Relaxed surfaces of CoCuSe2 (P-42m)

Miller indices refer to the conventional cell with roughly a = 5.5 Å, c = 5.3 Å. A slab's termination, or an adsorbate's site, needn't be the most stable one. Unless it was free, the lattice is the bulk crystal's, which may come from another functional.

A (001) slab (12 Co, 12 Cu and 24 Se atoms), relaxed in r2SCAN:
48
Lattice="5.4547 0 0 0 10.9457 0 0 0 30.6156" pbc="T T F"
Se 4.185 1.197 8.287
Se 1.168 4.452 8.31
Se 1.322 9.302 8.31
Se 3.927 6.781 8.49
Co 1.631 6.937 8.755
Cu 5.448 2.69 9.628
Cu 2.69 10.82 9.601
Co 5.438 10.845 9.708
Co 5.272 5.442 9.912
Cu 5.274 8.168 9.898
Cu 2.689 5.154 10.02
Se 1.359 1.271 11.066
Se 4.045 9.629 11.223
Se 4.123 3.873 11.291
Se 1.294 6.766 11.309
Co 0.045 10.919 12.483
Co 5.377 5.353 12.589
Se 4.141 1.307 13.834
Se 1.361 9.523 13.818
Se 1.323 4.054 13.914
Se 4.06 6.753 13.902
Cu 0.01 8.145 15.243
Co 0.022 10.882 15.239
Cu 2.747 10.882 15.222
Cu 5.431 2.672 15.319
Cu 2.694 5.409 15.34
Co 5.419 5.408 15.323
Se 4.119 9.528 16.649
Se 1.382 1.28 16.661
Se 4.081 4.049 16.745
Se 1.301 6.78 16.728
Co 0.065 10.827 17.974
Co 5.397 5.447 18.08
Se 4.149 1.294 19.253
Se 1.397 4.157 19.339
Se 1.319 9.347 19.271
Se 4.083 6.745 19.497
Cu 2.753 10.628 20.541
Cu 0.168 2.696 20.665
Co 0.17 10.916 20.65
Co 0.004 5.372 20.855
Cu 5.449 8.164 20.935
Cu 2.752 5.348 20.961
Co 3.811 1.464 21.807
Se 1.514 1.31 22.073
Se 4.12 3.83 22.253
Se 1.257 6.67 22.276
Se 4.274 9.925 22.251

A (001) slab (12 Co, 12 Cu and 24 Se atoms), relaxed in r2SCAN with the first 16 atoms held:
48
Lattice="5.4547 0 0 0 10.9457 0 0 0 29.286" pbc="T T F"
Co 0 0 12.562
Co 0 5.473 12.562
Se 4.105 1.361 13.891
Se 1.349 4.112 13.891
Se 4.105 6.834 13.891
Se 1.349 9.585 13.891
Co 0 0 15.308
Cu 2.727 0 15.308
Cu 0 2.736 15.308
Co 0 5.473 15.308
Cu 2.727 5.473 15.308
Cu 0 8.209 15.308
Se 1.349 1.361 16.724
Se 4.105 4.112 16.724
Se 1.349 6.834 16.724
Se 4.105 9.585 16.724
Co 0 0 7.187
Co 0 5.473 7.187
Se 4.069 1.379 8.305
Se 1.386 4.094 8.305
Se 4.069 6.852 8.305
Se 1.386 9.567 8.305
Cu 2.727 0 9.778
Cu 0 2.736 9.754
Cu 2.727 5.473 9.778
Cu 0 8.209 9.754
Co 0 0 9.856
Co 0 5.473 9.856
Se 1.345 1.362 11.204
Se 4.11 4.111 11.204
Se 1.345 6.834 11.204
Se 4.11 9.584 11.204
Co 0 0 18.046
Co 0 5.473 18.046
Se 4.102 1.363 19.34
Se 1.352 4.11 19.34
Se 4.102 6.836 19.34
Se 1.352 9.582 19.34
Co 0 0 20.772
Cu 2.727 0 20.78
Cu 0 2.736 20.79
Co 0 5.473 20.772
Cu 2.727 5.473 20.78
Cu 0 8.209 20.79
Se 1.286 1.299 22.152
Se 4.169 4.174 22.152
Se 1.286 6.772 22.152
Se 4.169 9.647 22.152

A (111) slab (16 Co, 16 Cu and 32 Se atoms), relaxed in r2SCAN with the first 32 atoms held:
64
Lattice="7.7405 0 0 0.0525 13.406 0 0 0 25.1996" pbc="T T F"
Co 1.896 1.117 10.23
Cu 5.766 1.117 10.23
Cu 3.844 4.468 10.23
Cu 1.922 7.82 10.23
Co 5.792 7.82 10.23
Cu 7.74 11.171 10.23
Se 3.79 2.216 11.032
Se 7.742 2.24 10.999
Se 5.8 5.615 10.991
Se 3.898 8.943 10.999
Se 7.687 8.919 11.032
Se 1.956 12.318 10.991
Se 1.888 5.568 11.057
Se 5.785 12.271 11.057
Co 7.688 -0.001 11.81
Co 3.844 6.702 11.81
Cu 7.688 2.234 13.39
Co 1.896 5.585 13.39
Cu 5.766 5.585 13.39
Cu 3.844 8.937 13.39
Cu 1.922 12.288 13.39
Co 5.792 12.288 13.39
Se 3.845 0.005 14.159
Se 5.732 3.333 14.217
Se 1.903 3.38 14.151
Se 3.79 6.684 14.192
Se 7.742 6.708 14.159
Se 1.888 10.036 14.217
Se 5.8 10.083 14.151
Se 7.687 13.387 14.192
Co 7.688 4.468 14.97
Co 3.844 11.171 14.97
Se 7.751 4.47 6.522
Se 3.908 11.173 6.522
Cu 1.814 3.386 7.469
Co 5.932 3.437 7.527
Cu 7.745 6.574 7.474
Co 2.088 10.14 7.527
Cu 5.71 10.089 7.469
Cu 3.901 13.277 7.474
Se 5.811 1.131 7.827
Se 3.873 4.473 7.831
Se 1.967 7.834 7.827
Se 7.769 11.176 7.831
Se 1.886 1.084 7.9
Se 5.783 7.787 7.9
Co 3.85 2.22 8.632
Co 7.747 8.923 8.632
Cu 1.842 3.326 16.548
Co 5.756 3.371 16.547
Cu 5.738 10.029 16.548
Co 1.912 10.074 16.547
Cu 3.747 -0.001 16.565
Cu 7.644 6.702 16.565
Se 5.747 1.18 17.327
Se 3.865 4.475 17.325
Se 7.644 4.456 17.336
Se 1.903 7.883 17.327
Se 3.8 11.159 17.336
Se 7.761 11.178 17.325
Se 1.886 1.139 17.541
Se 5.782 7.842 17.541
Co 3.819 2.266 17.767
Co 7.715 8.969 17.767

A (100) slab (8 Co, 8 Cu and 16 Se atoms), relaxed in r2SCAN:
32
Lattice="5.4547 0 0 0 10.9837 0 0 0 25.0857" pbc="T T F"
Cu 0 0 7.445
Se 1.392 1.497 8.426
Se 4.153 4.117 8.439
Se 1.302 6.866 8.439
Se 4.062 9.486 8.426
Cu 2.727 0 9.762
Co 5.405 2.762 9.806
Co 0 5.492 9.771
Cu 2.727 5.492 9.781
Co 0.05 8.221 9.806
Co 0 0 9.877
Se 4.088 1.403 11.179
Se 1.344 4.065 11.155
Se 4.11 6.919 11.155
Se 1.367 9.58 11.179
Cu 0 5.492 12.51
Cu 0 0 12.576
Se 1.344 1.428 13.93
Se 4.088 4.089 13.908
Se 1.367 6.894 13.908
Se 4.11 9.556 13.93
Co 0 5.492 15.21
Co 0 0 15.314
Cu 2.727 0 15.303
Co 5.405 2.73 15.28
Cu 2.727 5.492 15.326
Co 0.05 8.254 15.28
Se 4.153 1.374 16.646
Se 1.302 9.609 16.646
Se 1.392 3.994 16.661
Se 4.063 6.99 16.661
Cu 0 5.492 17.642

A (110) slab (12 Co, 12 Cu and 24 Se atoms, net moment 1.1 μB), relaxed in r2SCAN with the first 24 atoms held:
48
Lattice="5.4919 0 0 0 15.454 0 0 0 25.7304" pbc="T T F"
Cu 0 1.913 10.933
Se 1.416 3.839 10.918
Cu 0 5.776 10.933
Se 1.416 7.713 10.949
Cu 0 9.639 10.933
Se 1.416 11.566 10.918
Cu 0 13.503 10.933
Se 1.416 15.439 10.949
Se 4.076 1.891 12.86
Se 4.076 5.785 12.87
Co 0 7.701 12.865
Co 2.746 7.701 12.865
Se 4.076 9.618 12.86
Se 4.076 13.512 12.87
Co 0 15.428 12.865
Co 2.746 15.428 12.865
Cu 0 1.9 14.797
Se 1.416 3.836 14.812
Cu 0 5.763 14.797
Se 1.416 7.69 14.782
Cu 0 9.627 14.797
Se 1.416 11.563 14.812
Cu 0 13.49 14.797
Se 1.416 15.417 14.782
Se 1.454 3.185 7.277
Se 1.451 12.246 7.268
Se 4.201 5.624 8.865
Se 4.197 9.828 8.885
Cu 1.677 1.506 9.049
Se 4.12 1.778 8.98
Co 0.018 3.72 8.983
Co 2.835 3.772 9.038
Co 0.023 11.734 8.985
Co 2.828 11.677 9.039
Se 4.109 13.665 8.984
Cu 1.653 13.935 9.029
Co 5.197 3.827 16.334
Co 0.027 11.539 16.739
Co 2.787 11.542 16.718
Se 4.015 1.86 16.823
Se 4.012 5.802 16.817
Se 4.141 9.673 16.777
Se 4.14 13.409 16.769
Co 2.6 3.832 17.034
Cu 0.136 2.524 18.338
Cu 0.135 5.142 18.332
Se 1.41 11.536 18.495
Se 1.745 3.835 19.277
